Relaxed crystal structures

Li5NBr2 (Immm), relaxed in r2SCAN:
{"group": "Immm", "cell": {"a": 3.891, "b": 6.018, "c": 11.728}, "sites": [["Li", "2a", 0, 0, 0], ["Li", "8l", 0, 0.2836, 0.3807], ["N", "2b", 0, 0.5, 0.5], ["Br", "4j", 0.5, 0, 0.3259]]}

Li3AlN2 (I-42d), relaxed in r2SCAN:
{"group": "I-42d", "cell": {"a": 4.763, "c": 9.279}, "sites": [["Al", "4a", 0, 0, 0], ["Li", "4b", 0, 0, 0.5], ["Li", "8c", 0, 0, 0.2652], ["N", "8d", 0.2074, 0.25, 0.125]]}

Li3AlN2 (Pn-3m), relaxed in r2SCAN:
{"group": "Pn-3m", "origin": 1, "cell": {"a": 4.645}, "sites": [["Al", "2a", 0, 0, 0], ["N", "4b", 0.25, 0.25, 0.25], ["Li", "6d", 0, 0.5, 0.5]]}

Li3AlN2 (Ibam), relaxed in r2SCAN:
{"group": "Ibam", "cell": {"a": 4.814, "b": 9.516, "c": 4.843}, "sites": [["Al", "4a", 0, 0, 0.25], ["Li", "4b", 0.5, 0, 0.25], ["Li", "8g", 0, 0.2619, 0.25], ["N", "8j", 0.2154, 0.1096, 0]]}
